Relaxed structures from a DFT study of Si on C's site in SiC (P63mc); 4H polytype

They can include metastable forms, forms that only their symmetry keeps from distorting, and reference structures, such as a clean host or a free molecule. Many lattices were held, and may come from another functional. Learned potentials proposed many of the starting structures, and made any amorphous part.

A supercell with the defect (47 C and 49 Si atoms), relaxed in r2SCAN:
96
Lattice="9.2337 5.3311 0 -9.2337 5.3311 0 0 5.3311 10.0772" pbc="T T T"
Si -6.153 5.331 0.002
Si 3.074 5.331 0.002
Si -1.54 2.663 1.87
C 1.611 2.665 1.89
C -6.15 5.327 1.893
C 3.071 5.327 1.893
C 6.116 5.266 1.89
C -3.114 5.393 1.89
C 0.036 5.395 1.89
C -4.618 7.995 1.883
C -1.54 8.003 1.891
C 1.54 7.996 1.883
C 4.544 7.996 1.889
C 0.037 10.599 1.89
Si -4.616 4.44 2.527
Si 1.539 4.441 2.527
Si 4.591 4.41 2.518
Si -6.118 7.101 2.518
Si -3.092 7.144 2.518
Si 0.015 7.145 2.518
Si 3.041 7.101 2.518
Si 1.564 9.741 2.518
Si -1.539 9.774 2.526
Si 0.207 1.658 2.602
Si -1.538 4.68 2.602
Si 5.948 6.988 2.602
C 1.537 4.436 4.42
C -6.149 7.101 4.413
C -3.08 7.116 4.414
C 0.004 7.116 4.414
C 3.073 7.101 4.413
C -4.624 9.765 4.415
C -1.538 9.781 4.42
C 1.547 9.766 4.415
C 4.62 9.767 4.419
C -1.538 4.488 4.471
C 6.117 7.089 4.469
C 0.04 12.419 4.469
Si 3.075 5.328 5.04
Si -4.622 7.994 5.037
Si -1.539 8.001 5.034
Si 1.544 7.994 5.037
Si 7.695 7.999 5.018
Si 3.08 10.659 5.04
Si -3.091 5.344 5.054
Si 0.014 5.345 5.054
Si -7.676 7.995 5.063
Si 4.599 7.995 5.063
Si -3.088 10.653 5.054
Si 0.01 10.652 5.055
C 0.016 5.33 6.926
C -4.629 7.992 6.916
C -1.54 7.995 6.924
C 1.549 7.992 6.916
C 4.607 8 6.94
C -6.155 10.663 6.928
C -3.081 10.665 6.925
C 0.002 10.665 6.926
C 3.075 10.663 6.928
C 6.138 10.66 6.925
C -1.54 13.329 6.916
C 1.546 13.331 6.94
Si -1.541 6.192 7.519
Si -3.104 8.896 7.522
Si 0.023 8.895 7.523
Si 1.543 6.222 7.561
Si -6.156 8.89 7.563
Si 3.075 8.89 7.563
Si 6.153 8.884 7.555
Si -4.621 11.554 7.56
Si -1.54 11.552 7.552
Si 1.54 11.554 7.56
Si 4.61 11.553 7.561
Si 0 14.215 7.555
C -1.54 6.175 9.389
C -3.118 8.907 9.391
C 0.038 8.907 9.393
C 6.154 8.883 9.449
C -0.001 14.214 9.449
C 1.541 6.222 9.456
C -6.158 8.89 9.454
C 3.078 8.89 9.454
C -4.621 11.555 9.452
C -1.54 11.553 9.45
C 1.541 11.555 9.452
C 4.613 11.553 9.456
Si -1.54 7.996 9.801
Si 1.545 7.996 10.074
Si 4.616 7.998 10.073
Si -9.229 10.658 10.071
Si -3.08 10.669 10.07
Si 0.002 10.669 10.07
Si 6.15 10.657 10.071
Si -1.539 13.331 10.076
Si 1.539 13.329 10.073
Si 4.61 13.328 10.073

A supercell with the defect (47 C and 49 Si atoms), relaxed in HSE06:
96
Lattice="9.2337 5.3311 0 -9.2337 5.3311 0 0 5.3311 10.0772" pbc="T T T"
Si -6.153 5.331 0.002
Si 3.074 5.331 0.002
Si -1.54 2.663 1.869
C 1.612 2.665 1.891
C -6.15 5.327 1.893
C 3.071 5.327 1.893
C 6.116 5.266 1.89
C -3.114 5.394 1.89
C 0.037 5.396 1.89
C -4.618 7.995 1.883
C -1.54 8.004 1.892
C 1.54 7.996 1.883
C 4.543 7.996 1.89
C 0.037 10.598 1.89
Si -4.616 4.44 2.527
Si 1.539 4.441 2.528
Si 4.59 4.409 2.518
Si -6.117 7.1 2.518
Si -3.092 7.145 2.518
Si 0.015 7.146 2.518
Si 3.04 7.1 2.518
Si 1.565 9.741 2.518
Si -1.539 9.775 2.527
Si 0.209 1.657 2.603
Si -1.538 4.682 2.603
Si 5.946 6.987 2.603
C 1.537 4.436 4.42
C -6.149 7.101 4.413
C -3.08 7.116 4.414
C 0.004 7.116 4.414
C 3.073 7.101 4.413
C -4.624 9.765 4.415
C -1.538 9.781 4.421
C 1.547 9.766 4.415
C 4.62 9.767 4.42
C -1.538 4.488 4.471
C 6.117 7.089 4.47
C 0.04 12.419 4.47
Si 3.076 5.328 5.04
Si -4.622 7.993 5.037
Si -1.539 8.001 5.035
Si 1.544 7.993 5.036
Si 7.695 7.999 5.017
Si 3.08 10.659 5.04
Si -3.092 5.344 5.054
Si 0.014 5.345 5.054
Si -7.676 7.995 5.063
Si 4.599 7.995 5.063
Si -3.088 10.652 5.054
Si 0.01 10.652 5.055
C 0.017 5.33 6.926
C -4.629 7.992 6.915
C -1.54 7.995 6.926
C 1.55 7.992 6.915
C 4.607 8 6.941
C -6.155 10.663 6.928
C -3.082 10.665 6.925
C 0.002 10.665 6.926
C 3.075 10.663 6.928
C 6.137 10.66 6.925
C -1.54 13.329 6.916
C 1.547 13.331 6.941
Si -1.54 6.191 7.518
Si -3.104 8.896 7.522
Si 0.024 8.895 7.522
Si 1.543 6.222 7.561
Si -6.156 8.89 7.563
Si 3.075 8.89 7.563
Si 6.153 8.884 7.555
Si -4.621 11.554 7.56
Si -1.54 11.552 7.552
Si 1.54 11.554 7.56
Si 4.61 11.553 7.561
Si 0 14.215 7.555
C -1.54 6.175 9.389
C -3.118 8.908 9.391
C 0.038 8.907 9.392
C 6.154 8.883 9.449
C -0.001 14.215 9.449
C 1.541 6.222 9.456
C -6.158 8.89 9.454
C 3.078 8.89 9.454
C -4.62 11.555 9.452
C -1.54 11.554 9.45
C 1.541 11.555 9.452
C 4.613 11.553 9.456
Si -1.54 7.996 9.798
Si 1.545 7.996 10.074
Si 4.616 7.998 10.072
Si -9.229 10.659 10.071
Si -3.08 10.669 10.07
Si 0.002 10.669 10.07
Si 6.15 10.658 10.071
Si -1.539 13.331 10.076
Si 1.539 13.33 10.072
Si 4.61 13.328 10.073

A supercell with the defect (47 C and 49 Si atoms), relaxed in PBEsol:
96
Lattice="9.2337 5.3311 0 -9.2337 5.3311 0 0 5.3311 10.0772" pbc="T T T"
Si -6.153 5.331 0.002
Si 3.074 5.331 0.003
Si -1.54 2.663 1.869
C 1.612 2.666 1.89
C -6.15 5.326 1.893
C 3.071 5.327 1.893
C 6.117 5.263 1.889
C -3.116 5.393 1.889
C 0.039 5.396 1.889
C -4.619 7.995 1.881
C -1.54 8.003 1.892
C 1.54 7.996 1.881
C 4.543 7.997 1.888
C 0.036 10.596 1.889
Si -4.615 4.44 2.527
Si 1.539 4.44 2.527
Si 4.589 4.409 2.519
Si -6.117 7.099 2.518
Si -3.092 7.145 2.518
Si 0.015 7.147 2.518
Si 3.04 7.1 2.518
Si 1.566 9.741 2.519
Si -1.539 9.775 2.527
Si 0.214 1.654 2.606
Si -1.537 4.687 2.605
Si 5.942 6.984 2.605
C 1.537 4.436 4.419
C -6.15 7.101 4.412
C -3.08 7.116 4.413
C 0.004 7.116 4.413
C 3.074 7.101 4.411
C -4.623 9.766 4.414
C -1.538 9.781 4.42
C 1.546 9.766 4.414
C 4.62 9.766 4.419
C -1.538 4.488 4.473
C 6.119 7.09 4.471
C 0.039 12.419 4.471
Si 3.076 5.328 5.04
Si -4.622 7.993 5.036
Si -1.539 8.001 5.035
Si 1.545 7.993 5.036
Si 7.695 7.999 5.014
Si 3.08 10.66 5.04
Si -3.093 5.344 5.054
Si 0.015 5.345 5.055
Si -7.675 7.996 5.064
Si 4.598 7.996 5.064
Si -3.087 10.652 5.055
Si 0.01 10.652 5.055
C 0.018 5.33 6.926
C -4.63 7.991 6.915
C -1.54 7.995 6.927
C 1.55 7.991 6.915
C 4.607 8 6.942
C -6.155 10.663 6.928
C -3.081 10.666 6.926
C 0.001 10.666 6.926
C 3.075 10.663 6.928
C 6.136 10.66 6.926
C -1.54 13.329 6.914
C 1.546 13.332 6.942
Si -1.541 6.191 7.517
Si -3.105 8.896 7.52
Si 0.024 8.895 7.521
Si 1.543 6.223 7.562
Si -6.156 8.891 7.564
Si 3.074 8.891 7.564
Si 6.153 8.884 7.555
Si -4.621 11.554 7.56
Si -1.541 11.553 7.552
Si 1.539 11.554 7.56
Si 4.609 11.554 7.562
Si -0.001 14.215 7.555
C -1.54 6.173 9.389
C -3.12 8.909 9.391
C 0.04 8.907 9.393
C 6.154 8.883 9.448
C -0.001 14.214 9.449
C 1.541 6.222 9.457
C -6.158 8.89 9.454
C 3.077 8.89 9.455
C -4.62 11.555 9.452
C -1.54 11.553 9.451
C 1.54 11.555 9.452
C 4.613 11.553 9.456
Si -1.54 7.996 9.791
Si 1.545 7.997 10.075
Si 4.616 7.998 10.072
Si -9.23 10.659 10.071
Si -3.08 10.668 10.071
Si 0.002 10.668 10.071
Si 6.151 10.658 10.071
Si -1.539 13.331 10.076
Si 1.539 13.329 10.072
Si 4.611 13.328 10.074

A supercell with the defect (47 C and 49 Si atoms), relaxed in RPBE:
96
Lattice="9.2337 5.3311 0 -9.2337 5.3311 0 0 5.3311 10.0772" pbc="T T T"
Si -6.153 5.331 0.002
Si 3.074 5.331 0.002
Si -1.54 2.663 1.869
C 1.612 2.667 1.89
C -6.15 5.326 1.893
C 3.071 5.327 1.893
C 6.118 5.264 1.889
C -3.116 5.393 1.889
C 0.038 5.395 1.889
C -4.618 7.995 1.882
C -1.54 8.003 1.891
C 1.54 7.996 1.882
C 4.543 7.998 1.888
C 0.036 10.597 1.889
Si -4.615 4.44 2.528
Si 1.539 4.44 2.528
Si 4.59 4.41 2.519
Si -6.117 7.1 2.519
Si -3.091 7.145 2.518
Si 0.014 7.146 2.518
Si 3.041 7.1 2.518
Si 1.566 9.741 2.519
Si -1.539 9.775 2.527
Si 0.211 1.655 2.605
Si -1.538 4.685 2.604
Si 5.944 6.985 2.604
C 1.537 4.436 4.419
C -6.15 7.101 4.412
C -3.08 7.116 4.414
C 0.003 7.116 4.414
C 3.074 7.101 4.412
C -4.623 9.766 4.415
C -1.538 9.781 4.42
C 1.547 9.766 4.414
C 4.62 9.766 4.419
C -1.538 4.487 4.473
C 6.119 7.09 4.47
C 0.039 12.42 4.471
Si 3.076 5.328 5.04
Si -4.622 7.993 5.036
Si -1.539 8.001 5.035
Si 1.544 7.994 5.036
Si 7.695 7.999 5.013
Si 3.08 10.659 5.04
Si -3.093 5.345 5.054
Si 0.015 5.345 5.054
Si -7.676 7.996 5.063
Si 4.598 7.996 5.063
Si -3.087 10.652 5.054
Si 0.01 10.652 5.055
C 0.017 5.33 6.926
C -4.63 7.991 6.915
C -1.54 7.995 6.927
C 1.55 7.991 6.915
C 4.607 8 6.942
C -6.155 10.663 6.928
C -3.081 10.666 6.926
C 0.001 10.666 6.926
C 3.075 10.663 6.928
C 6.136 10.66 6.926
C -1.54 13.329 6.914
C 1.546 13.332 6.942
Si -1.541 6.191 7.517
Si -3.104 8.896 7.521
Si 0.024 8.895 7.522
Si 1.543 6.222 7.562
Si -6.156 8.891 7.564
Si 3.075 8.891 7.564
Si 6.154 8.884 7.555
Si -4.62 11.554 7.56
Si -1.54 11.553 7.552
Si 1.539 11.554 7.56
Si 4.609 11.553 7.562
Si -0.001 14.215 7.555
C -1.54 6.173 9.389
C -3.12 8.909 9.392
C 0.04 8.907 9.394
C 6.154 8.883 9.448
C -0.001 14.214 9.449
C 1.541 6.222 9.456
C -6.158 8.89 9.454
C 3.078 8.89 9.454
C -4.62 11.555 9.452
C -1.54 11.553 9.45
C 1.541 11.555 9.452
C 4.613 11.553 9.456
Si -1.54 7.996 9.794
Si 1.545 7.996 10.075
Si 4.616 7.998 10.072
Si -9.23 10.659 10.071
Si -3.08 10.668 10.07
Si 0.001 10.668 10.071
Si 6.151 10.658 10.071
Si -1.539 13.331 10.076
Si 1.539 13.329 10.072
Si 4.611 13.328 10.074
